Relaxed structures: SrSnWO6

In SrSnWO6, every Sr atom was replaced by Ca or Ba. Each began in the structure of SrSnWO6, and the atoms and the lattice relaxed within its symmetry.

SrSnWO6 (P312), relaxed in r2SCAN+D3(BJ)-ATM (our DFT code):
{"group": "P312", "cell": {"a": 5.334, "c": 5.248}, "sites": [["O", "6l", 0.3914, 0.0183, 0.7085], ["Sn", "1d", "1/3", "2/3", 0.5], ["Sr", "1a", 0, 0, 0], ["W", "1f", "2/3", "1/3", 0.5]]}

SrSnWO6 (P312), relaxed in MS-PBEl (VASP):
{"group": "P312", "cell": {"a": 5.377, "c": 5.416}, "sites": [["O", "6l", 0.3917, 0.0188, 0.7045], ["Sn", "1d", "1/3", "2/3", 0.5], ["Sr", "1a", 0, 0, 0], ["W", "1f", "2/3", "1/3", 0.5]]}

SrSnWO6 (P312), relaxed in LDA (SIESTA):
{"group": "P312", "cell": {"a": 5.34, "c": 5.134}, "sites": [["O", "6l", 0.3921, 0.0209, 0.7145], ["Sn", "1d", "1/3", "2/3", 0.5], ["Sr", "1a", 0, 0, 0], ["W", "1f", "2/3", "1/3", 0.5]]}

CaSnWO6 (P312), relaxed in PBEsol (our DFT code):
{"group": "P312", "cell": {"a": 5.291, "c": 4.939}, "sites": [["Ca", "1a", 0, 0, 0], ["O", "6l", 0.3795, 0.0195, 0.7197], ["Sn", "1d", "1/3", "2/3", 0.5], ["W", "1f", "2/3", "1/3", 0.5]]}

CaSnWO6 (P312), relaxed in r2SCAN+D3(BJ)-ATM (our DFT code):
{"group": "P312", "cell": {"a": 5.287, "c": 4.918}, "sites": [["Ca", "1a", 0, 0, 0], ["O", "6l", 0.3799, 0.0185, 0.7194], ["Sn", "1d", "1/3", "2/3", 0.5], ["W", "1f", "2/3", "1/3", 0.5]]}

CaSnWO6 (P312), relaxed in MS-PBEl (VASP):
{"group": "P312", "cell": {"a": 5.33, "c": 5.091}, "sites": [["Ca", "1a", 0, 0, 0], ["O", "6l", 0.3812, 0.019, 0.7149], ["Sn", "1d", "1/3", "2/3", 0.5], ["W", "1f", "2/3", "1/3", 0.5]]}

CaSnWO6 (P312), relaxed in HSE06 (VASP):
{"group": "P312", "cell": {"a": 5.291, "c": 5.003}, "sites": [["Ca", "1a", 0, 0, 0], ["O", "6l", 0.381, 0.0188, 0.7152], ["Sn", "1d", "1/3", "2/3", 0.5], ["W", "1f", "2/3", "1/3", 0.5]]}

CaSnWO6 (P312), relaxed in LDA (SIESTA):
{"group": "P312", "cell": {"a": 5.294, "c": 4.789}, "sites": [["Ca", "1a", 0, 0, 0], ["O", "6l", 0.3803, 0.0213, 0.7265], ["Sn", "1d", "1/3", "2/3", 0.5], ["W", "1f", "2/3", "1/3", 0.5]]}

BaSnWO6 (P312), relaxed in r2SCAN+D3(BJ)-ATM (our DFT code):
{"group": "P312", "cell": {"a": 5.375, "c": 5.617}, "sites": [["Ba", "1a", 0, 0, 0], ["O", "6l", 0.4032, 0.0182, 0.6978], ["Sn", "1d", "1/3", "2/3", 0.5], ["W", "1f", "2/3", "1/3", 0.5]]}

BaSnWO6 (P312), relaxed in MS-PBEl (VASP):
{"group": "P312", "cell": {"a": 5.419, "c": 5.748}, "sites": [["Ba", "1a", 0, 0, 0], ["O", "6l", 0.4021, 0.0188, 0.6951], ["Sn", "1d", "1/3", "2/3", 0.5], ["W", "1f", "2/3", "1/3", 0.5]]}

BaSnWO6 (P312), relaxed in LDA (SIESTA):
{"group": "P312", "cell": {"a": 5.381, "c": 5.479}, "sites": [["Ba", "1a", 0, 0, 0], ["O", "6l", 0.4045, 0.0208, 0.7045], ["Sn", "1d", "1/3", "2/3", 0.5], ["W", "1f", "2/3", "1/3", 0.5]]}

BaSnWO6 (P312), held on the lattice of SrSnWO6, relaxed in r2SCAN (our DFT code):
{"group": "P312", "cell": {"a": 5.34, "c": 5.284}, "sites": [["Ba", "1a", 0, 0, 0], ["O", "6l", 0.4073, 0.0173, 0.7107], ["Sn", "1d", "1/3", "2/3", 0.5], ["W", "1f", "2/3", "1/3", 0.5]]}

BaSnWO6 (P312), held on the lattice of SrSnWO6, relaxed in PBEsol (our DFT code):
{"group": "P312", "cell": {"a": 5.337, "c": 5.257}, "sites": [["Ba", "1a", 0, 0, 0], ["O", "6l", 0.4055, 0.018, 0.7124], ["Sn", "1d", "1/3", "2/3", 0.5], ["W", "1f", "2/3", "1/3", 0.5]]}

BaSnWO6 (P312), held on the lattice of SrSnWO6, relaxed in r2SCAN+D3(BJ)-ATM (our DFT code):
{"group": "P312", "cell": {"a": 5.334, "c": 5.248}, "sites": [["Ba", "1a", 0, 0, 0], ["O", "6l", 0.4079, 0.0171, 0.7122], ["Sn", "1d", "1/3", "2/3", 0.5], ["W", "1f", "2/3", "1/3", 0.5]]}

BaSnWO6 (P312), held on the lattice of SrSnWO6, relaxed in MS-PBEl (VASP):
{"group": "P312", "cell": {"a": 5.377, "c": 5.417}, "sites": [["Ba", "1a", 0, 0, 0], ["O", "6l", 0.4043, 0.0178, 0.7069], ["Sn", "1d", "1/3", "2/3", 0.5], ["W", "1f", "2/3", "1/3", 0.5]]}

BaSnWO6 (P312), held on the lattice of SrSnWO6, relaxed in HSE06 (VASP):
{"group": "P312", "cell": {"a": 5.337, "c": 5.32}, "sites": [["Ba", "1a", 0, 0, 0], ["O", "6l", 0.4048, 0.0175, 0.7076], ["Sn", "1d", "1/3", "2/3", 0.5], ["W", "1f", "2/3", "1/3", 0.5]]}

BaSnWO6 (P312), held on the lattice of SrSnWO6, relaxed in LDA (SIESTA):
{"group": "P312", "cell": {"a": 5.34, "c": 5.136}, "sites": [["Ba", "1a", 0, 0, 0], ["O", "6l", 0.4103, 0.0195, 0.7193], ["Sn", "1d", "1/3", "2/3", 0.5], ["W", "1f", "2/3", "1/3", 0.5]]}
